Relaxed structures from a DFT study of a Si vacancy near the interface of SiO2 on the polar faces of 4H-SiC

They can include metastable forms and reference structures, such as a clean host or a free molecule. Learned potentials proposed many of the starting structures, and made any amorphous part.

A periodic cell (C182H16O126Si239, charge -4), relaxed in HSE06:
563
Lattice="10.6704 11.089 0 -11.524 11.089 0 -0.8096 0.6209 25.9901" pbc="T T T"
C 4.059 4.632 0.514
C 3.639 15.713 0.507
C 3.167 7.625 0.635
C 4.518 12.708 0.636
C 0.968 5.298 0.732
C -4.942 6.861 0.719
C 6.154 6.861 0.712
C -7.923 7.622 0.654
C -2.825 9.031 0.715
C 8.271 9.034 0.703
C -3.558 12.137 0.744
C 7.535 12.136 0.739
C -6.585 12.72 0.657
C 0.545 16.387 0.735
C 1.887 2.378 0.769
C -1.087 3.051 0.797
C -1.914 6.066 0.815
C 0.18 8.288 0.813
C -5.791 9.815 0.794
C 5.308 9.812 0.782
C -8.777 10.558 0.772
C 2.317 10.56 0.767
C -0.673 11.201 0.78
C 10.425 11.202 0.779
C 1.46 13.468 0.77
C -1.507 14.142 0.805
C -4.491 14.978 0.789
C 6.604 14.977 0.792
C -2.339 17.157 0.814
C -0.243 19.378 0.816
Si 2.75 5.851 1.182
Si -7.897 13.984 1.245
Si 3.207 13.975 1.234
Si 2.328 16.934 1.184
Si 4.876 8.084 1.342
Si -4.064 10.327 1.287
Si 7.033 10.326 1.282
Si -5.788 16.218 1.307
Si 5.308 16.214 1.309
Si 0.604 3.576 1.396
Si -2.362 4.318 1.404
Si -0.228 6.582 1.447
Si -3.244 7.32 1.364
Si -6.219 8.085 1.354
Si 1.893 8.818 1.353
Si -1.117 9.499 1.391
Si -7.062 11.042 1.376
Si 4.037 11.039 1.367
Si -10.066 11.748 1.396
Si 1.034 11.75 1.394
Si -4.926 13.265 1.366
Si 6.168 13.26 1.363
Si 0.183 14.668 1.403
Si -2.787 15.41 1.404
Si -0.653 17.673 1.45
Si -3.671 18.413 1.356
Si 1.468 19.906 1.363
Si -1.545 20.588 1.388
Si -1.89 12.455 1.514
Si 9.204 12.453 1.509
C 2.746 5.84 3.126
C 2.322 16.928 3.13
C -3.226 7.318 3.24
C -6.223 8.072 3.229
C 4.873 8.071 3.218
C 1.9 8.804 3.234
C -4.068 10.312 3.199
C 7.03 10.312 3.193
C -7.067 11.034 3.249
C 4.032 11.034 3.24
C -4.933 13.238 3.244
C 6.162 13.238 3.242
C -7.907 13.983 3.165
C 3.193 13.982 3.16
C -5.801 16.198 3.199
C 5.296 16.199 3.202
C -3.651 18.408 3.234
C 1.474 19.893 3.243
C 0.614 3.605 3.266
C -2.366 4.355 3.269
C -0.227 6.569 3.293
C -1.103 9.52 3.264
C -10.06 11.753 3.268
C 1.038 11.756 3.266
C -1.925 12.476 3.341
C 9.17 12.474 3.337
C 0.19 14.696 3.272
C -2.791 15.445 3.269
C -0.651 17.659 3.297
C -1.529 20.608 3.264
Si 2.336 4.122 3.828
Si 4.443 6.341 3.831
Si -4.51 8.571 3.848
Si 6.587 8.571 3.844
Si 1.913 15.211 3.831
Si 4.016 17.428 3.836
Si 0.205 1.892 3.932
Si -0.657 4.841 3.901
Si -3.665 5.592 3.865
Si 1.492 7.071 3.857
Si -1.52 7.802 3.897
Si -7.497 9.306 3.881
Si 3.603 9.306 3.872
Si 0.614 10.026 3.888
Si -2.376 10.75 3.909
Si 8.72 10.747 3.911
Si -5.359 11.517 3.874
Si 5.74 11.515 3.871
Si -8.345 12.266 3.869
Si 2.756 12.265 3.864
Si -0.219 12.984 3.933
Si -3.23 13.722 3.901
Si 7.866 13.719 3.9
Si -6.22 14.475 3.853
Si 4.878 14.473 3.852
Si -1.082 15.932 3.905
Si -4.091 16.685 3.864
Si 1.066 18.158 3.864
Si -1.948 18.892 3.901
Si 0.184 21.112 3.896
C 2.334 4.121 5.728
C -3.664 5.594 5.747
C 4.444 6.342 5.721
C 1.485 7.072 5.741
C -4.517 8.565 5.738
C 6.582 8.564 5.731
C -6.221 14.467 5.742
C 4.877 14.469 5.742
C 1.911 15.214 5.734
C -4.091 16.685 5.744
C 4.017 17.432 5.731
C 0.193 1.894 5.795
C -0.662 4.846 5.769
C -1.521 7.806 5.77
C -7.501 9.303 5.766
C 3.599 9.304 5.753
C 0.611 10.031 5.77
C -2.383 10.753 5.78
C 8.716 10.751 5.781
C -5.365 11.503 5.756
C 5.736 11.503 5.752
C -8.351 12.258 5.763
C 2.75 12.262 5.756
C -0.233 12.987 5.798
C -3.236 13.719 5.77
C 7.863 13.718 5.77
C -1.088 15.938 5.773
C 1.06 18.161 5.751
C -1.948 18.895 5.773
C 0.184 21.115 5.782
Si 0.632 3.624 6.39
Si -2.377 4.356 6.381
Si 2.755 5.84 6.385
Si -0.222 6.576 6.376
Si -3.241 7.325 6.369
Si -6.224 8.066 6.382
Si 4.877 8.066 6.381
Si 1.9 8.799 6.391
Si -1.094 9.531 6.405
Si -4.092 10.277 6.405
Si 7.007 10.273 6.413
Si -7.072 11.025 6.403
Si 4.03 11.024 6.4
Si -10.055 11.754 6.42
Si 1.049 11.757 6.411
Si -1.954 12.484 6.394
Si 9.144 12.479 6.398
Si -4.948 13.226 6.385
Si 6.15 13.223 6.385
Si -7.921 13.979 6.396
Si 3.179 13.98 6.396
Si 0.207 14.72 6.392
Si -2.806 15.451 6.381
Si -5.804 16.201 6.368
Si 5.293 16.198 6.368
Si 2.325 16.931 6.397
Si -0.652 17.668 6.387
Si -3.67 18.417 6.379
Si 1.468 19.884 6.408
Si -1.527 20.617 6.422
C -2.375 4.355 8.245
C -0.222 6.58 8.239
C -3.247 7.332 8.233
C 6.141 13.217 8.249
C -2.804 15.443 8.24
C -5.81 16.199 8.233
C 5.286 16.203 8.24
C -0.648 17.674 8.248
C -3.674 18.421 8.236
C 0.633 3.624 8.257
C 2.746 5.835 8.261
C -6.225 8.065 8.267
C 4.873 8.064 8.254
C 1.892 8.801 8.26
C -1.098 9.536 8.276
C -4.096 10.28 8.285
C 7.004 10.279 8.284
C -7.077 11.02 8.289
C 4.024 11.022 8.278
C -10.061 11.755 8.3
C 1.042 11.761 8.288
C -1.958 12.479 8.253
C 9.142 12.476 8.254
C -4.955 13.213 8.255
C -7.924 13.971 8.282
C 3.176 13.976 8.282
C 0.21 14.722 8.259
C 2.318 16.931 8.286
C 1.464 19.884 8.289
C -1.529 20.621 8.293
Si -1.943 6.112 8.826
Si -4.544 14.95 8.838
Si 6.553 14.944 8.838
Si -2.374 17.204 8.842
Si -1.068 3.096 8.863
Si 1.045 5.343 8.916
Si -4.946 6.831 8.893
Si 3.172 7.563 8.913
Si 0.191 8.3 8.902
Si -2.811 9.046 8.905
Si -5.802 9.785 8.929
Si 5.301 9.781 8.945
Si -8.782 10.521 8.932
Si 2.325 10.521 8.921
Si -0.672 11.267 8.912
Si -3.66 12.009 8.921
Si 7.436 12.006 8.931
Si -6.654 12.742 8.948
Si 4.447 12.738 8.948
Si -9.628 13.487 8.937
Si 1.473 13.492 8.934
Si -1.493 14.197 8.854
Si -7.502 15.699 8.922
Si 3.594 15.697 8.927
Si 0.606 16.441 8.936
Si -5.373 17.923 8.909
Si 2.745 18.655 8.932
Si -0.252 19.389 8.933
Si -3.249 20.131 8.946
Si -1.112 22.347 8.936
C -1.058 3.084 10.713
C -1.948 6.121 10.664
C -1.474 14.174 10.698
C -4.554 14.932 10.673
C 6.541 14.945 10.675
C -2.376 17.2 10.661
C 1.036 5.335 10.81
C -4.947 6.836 10.779
C -7.922 7.57 10.829
C 3.16 7.561 10.769
C 0.175 8.294 10.777
C -2.817 9.046 10.789
C -5.804 9.785 10.824
C 5.294 9.784 10.813
C -8.788 10.521 10.812
C 2.314 10.523 10.793
C -0.68 11.272 10.792
C -3.656 12.011 10.82
C 7.436 12.017 10.799
C -9.633 13.491 10.832
C 1.47 13.5 10.827
C -7.504 15.693 10.809
C 3.596 15.703 10.823
C 0.604 16.439 10.839
C -5.381 17.914 10.768
C -0.259 19.383 10.815
C -3.255 20.127 10.817
C -1.119 22.353 10.819
C -6.658 12.737 10.863
C 4.441 12.743 10.856
Si -2.378 4.349 11.089
Si -2.801 15.445 11.093
Si -5.339 5.095 11.389
Si -0.265 6.559 11.393
Si -3.227 7.299 11.383
Si 1.892 8.788 11.417
Si -1.093 9.54 11.39
Si -4.091 10.282 11.437
Si -10.082 11.758 11.425
Si 1.04 11.759 11.409
Si -4.928 13.261 11.45
Si -5.766 16.195 11.386
Si 1.439 19.886 11.44
Si 0.586 3.62 11.467
Si 2.755 5.856 11.457
Si -6.214 8.062 11.469
Si 4.883 8.059 11.511
Si 6.992 10.269 11.531
Si -7.094 11.001 11.485
Si 4.025 10.986 11.485
Si -1.944 12.517 11.458
Si 9.122 12.499 11.489
Si 6.174 13.248 11.452
Si -7.939 13.996 11.502
Si 3.167 13.985 11.503
Si 0.163 14.711 11.47
Si 2.318 16.933 11.47
Si -0.734 17.653 11.453
Si -3.683 18.384 11.476
Si -1.563 20.618 11.453
C -2.37 4.346 12.807
C -2.786 15.362 12.805
C -5.721 16.15 13.24
C -3.581 18.224 13.244
C -5.297 5.107 13.262
C 2.76 5.831 13.345
C -0.298 6.529 13.284
C -3.211 7.274 13.272
C 4.75 8.017 13.285
C 1.835 8.803 13.278
C -1.105 9.555 13.251
C -4.095 10.28 13.321
C 7.014 10.434 13.298
C -10.073 11.757 13.276
C 1.036 11.766 13.259
C 1.428 19.886 13.309
C -1.558 20.633 13.314
C 0.551 3.622 13.414
C -6.195 8.064 13.406
C -7.094 10.979 13.404
C 4.007 10.987 13.377
C -1.947 12.524 13.424
C -4.918 13.256 13.367
C 6.169 13.317 13.356
C 0.126 14.712 13.417
C 2.35 16.953 13.369
C -0.733 17.635 13.359
C -1.525 1.456 13.464
C -7.958 14 13.451
C 3.142 14.015 13.456
Si -3.887 16.533 13.741
Si -0.916 4.793 13.833
Si -3.471 5.438 13.781
Si -1.507 7.81 13.825
Si -1.362 15.885 13.846
Si -2.763 2.877 13.86
Si -6.555 6.306 13.924
Si 4.582 6.364 13.871
Si 1.428 7.071 13.876
Si -4.446 8.529 13.95
Si 0.607 10.036 13.868
Si -2.378 10.771 13.909
Si 5.758 11.51 13.932
Si 2.742 12.218 13.943
Si -3.178 13.956 13.873
Si -6.187 14.514 13.935
Si 4.912 14.516 13.941
Si 0.964 18.157 13.912
Si -2.091 18.893 13.906
Si 0.131 21.12 13.9
Si 0.194 1.873 13.995
Si 2.236 4.201 14.029
Si -7.567 9.219 14.033
Si 3.59 9.172 13.972
Si 8.62 10.738 13.975
Si -5.37 11.527 13.954
Si -8.387 12.237 13.955
Si -0.209 12.956 13.993
Si 1.81 15.283 14.039
C -2.396 4.423 15.117
C -2.822 15.463 15.118
H 1.248 7.124 15.325
H 0.862 18.243 15.365
O 4.781 6.139 15.508
O -1.57 7.939 15.458
O -10.428 10.209 15.546
O 0.636 10.21 15.514
O -2.378 10.517 15.543
O 5.592 11.712 15.543
O -2.243 19.034 15.531
O -6.304 6.183 15.559
O -4.112 8.564 15.584
O 3.301 8.956 15.599
O 8.654 10.503 15.619
O -5.453 11.551 15.577
O -8.573 12.112 15.589
O 2.518 12.114 15.573
O -6.009 14.694 15.568
O 5.07 14.749 15.572
O 0.427 1.659 15.659
O 2.011 4.46 15.659
O -7.761 8.945 15.662
O -0.003 12.735 15.657
O 1.581 15.581 15.666
Si -2.61 9.007 16.099
H -2.415 4.471 16.201
Si -10 11.633 16.211
Si 1.11 11.611 16.201
H -2.836 15.512 16.202
Si -3.095 20.149 16.377
Si -6.312 16.01 16.465
Si 4.76 16.013 16.515
O 6.903 8.722 16.713
H -0.711 1.732 17.021
Si 2.459 5.148 17.063
O 2.513 6.75 17.058
Si 3.19 8.244 17.055
Si -8.015 8.257 17.119
Si -5.288 11.867 17.133
Si 5.814 12.027 17.085
H -1.102 12.811 17.072
Si 1.982 16.232 17.097
O 2.027 17.849 17.123
O -4.053 12.881 17.337
O 7.042 13.083 17.272
O -7.597 15.647 17.392
O 3.464 15.688 17.425
O -5.206 16.348 17.596
O -4.818 5.265 17.657
O 4.653 8.185 17.675
O -2.327 8.969 17.666
O 4.486 12.781 17.681
O -6.558 8.217 17.817
O -9.859 11.51 17.818
O 1.261 11.46 17.801
O -6.61 12.58 17.754
O -2.325 20.103 17.833
O -1.061 1.594 17.912
O -5.015 10.432 17.851
O 6.135 10.706 17.897
O -1.485 12.611 17.938
O 2.14 9.053 18.012
O -9 9.111 18.082
Si 5.958 9.067 18.178
O 1.565 4.62 18.319
Si 8.212 13.319 18.343
O 1.096 15.672 18.334
Si -2.878 13.252 18.378
O -2.294 3.847 18.521
O -2.737 14.863 18.523
Si -5.492 9.097 18.631
O -2.097 6.528 18.74
O -2.428 17.564 18.701
Si -2.673 8.03 18.922
Si 1.595 10.278 18.896
Si -9.581 10.355 18.937
O -4.285 8.101 19.031
Si -2.913 19.11 18.964
Si -6.928 13.357 19.143
O -4.5 19.267 19.117
Si 4.162 13.346 19.153
Si -5.6 16.179 19.187
Si -5.207 5.078 19.257
O -8.495 13.715 19.305
O 2.586 13.695 19.331
O -6.016 14.63 19.425
Si -2.366 5.118 19.501
O 5.017 14.651 19.537
Si -2.771 16.188 19.461
Si 1.927 3.747 19.634
H -6.218 6.031 19.707
O 5.076 9.531 19.67
O 0.19 10.014 19.68
Si 1.48 14.801 19.656
H -6.632 17.098 19.651
O -3.307 12.555 19.783
O 7.799 12.625 19.752
O -0.264 21.177 19.755
O -6.157 9.597 20.004
O -3.849 5.275 20.125
O 2.674 10.601 20.068
O -8.506 10.709 20.125
O -4.255 16.35 20.076
O 0.562 3.056 20.171
O -2.011 8.664 20.236
O 4.63 12.227 20.198
O 0.122 14.105 20.207
O -6.493 12.304 20.29
Si 4.289 10.65 20.43
O -2.246 19.555 20.376
O -1.304 4.879 20.695
Si -6.975 10.815 20.65
O -1.725 15.949 20.673
Si -0.929 9.72 20.793
O 2.468 4.682 20.881
O 2.012 15.773 20.877
Si -1.352 20.781 20.872
Si 8.282 12.264 21.237
Si -0.483 3.611 21.283
O -1.769 11.011 21.305
O 9.244 10.956 21.289
Si -2.8 12.262 21.276
Si -0.922 14.701 21.299
O -1.485 2.442 21.73
O 1.063 6.703 21.772
O -1.957 13.562 21.759
O 0.653 17.809 21.797
O 4.695 10.569 22.036
O -0.229 9.019 22.081
Si 1.677 5.255 22.173
O -6.549 10.721 22.216
O -4.121 12.02 22.216
O 6.971 12.071 22.19
Si 1.242 16.345 22.18
O -0.576 20.178 22.18
O 0.447 4.218 22.491
O 0.003 15.32 22.503
Si 0.204 7.641 22.765
Si -0.207 18.745 22.797
Si 5.65 11.484 22.958
Si -5.437 11.551 23.062
O -1.117 6.798 23.228
O -1.535 17.901 23.236
O 2.544 5.511 23.518
O 2.137 16.555 23.515
O 4.736 12.566 23.743
O -6.261 12.685 23.844
O -2.268 4.466 24.125
O 1.149 7.927 24.056
O -2.685 15.554 24.13
O 0.737 18.962 24.104
O 6.19 10.663 24.246
O -7.412 14.79 24.244
O 3.765 14.773 24.244
O -1.358 2.032 24.345
O -6.007 5.997 24.328
O -7.156 8.188 24.298
O 3.936 8.187 24.29
O -4.422 8.255 24.309
O -4.924 10.663 24.301
O -1.756 13.126 24.349
O -6.444 17.084 24.332
O -4.847 19.337 24.31
O -8.732 10.099 24.353
O 2.389 10.127 24.351
O -2.383 10.381 24.363
O 0.001 11.249 24.354
O -11.091 11.282 24.356
O -8.864 12.651 24.377
O 2.188 12.69 24.387
O -2.795 21.46 24.366
Si -1.504 5.878 24.489
Si -1.923 16.972 24.49
Si 3.281 16.24 24.615
Si -7.842 16.267 24.621
Si 3.677 13.26 24.722
Si -5.776 7.517 24.847
Si 5.318 7.518 24.838
Si -8.651 8.553 24.802
Si 2.442 8.571 24.778
Si 7.313 9.686 24.834
Si -7.423 13.292 24.762
Si -3.782 9.682 24.854
Si -9.591 11.32 24.923
Si 1.502 11.331 24.917
Si -1.461 11.632 24.912
Si 9.633 11.634 24.909
Si -2.316 3.126 25.067
Si -2.718 14.217 25.074
O -0.099 5.666 25.311
O -0.525 16.742 25.317
O -2.544 6.762 25.372
O -4.066 13.235 25.36
O 6.991 13.253 25.351
O -2.963 17.853 25.373
H 0.994 3.004 25.665
H -0.65 8.864 25.709
H -6.631 10.444 25.692
H 4.475 10.447 25.679
H 0.563 14.098 25.667
H -5.27 15.586 25.686
H 5.824 15.585 25.689
H -1.071 19.953 25.713
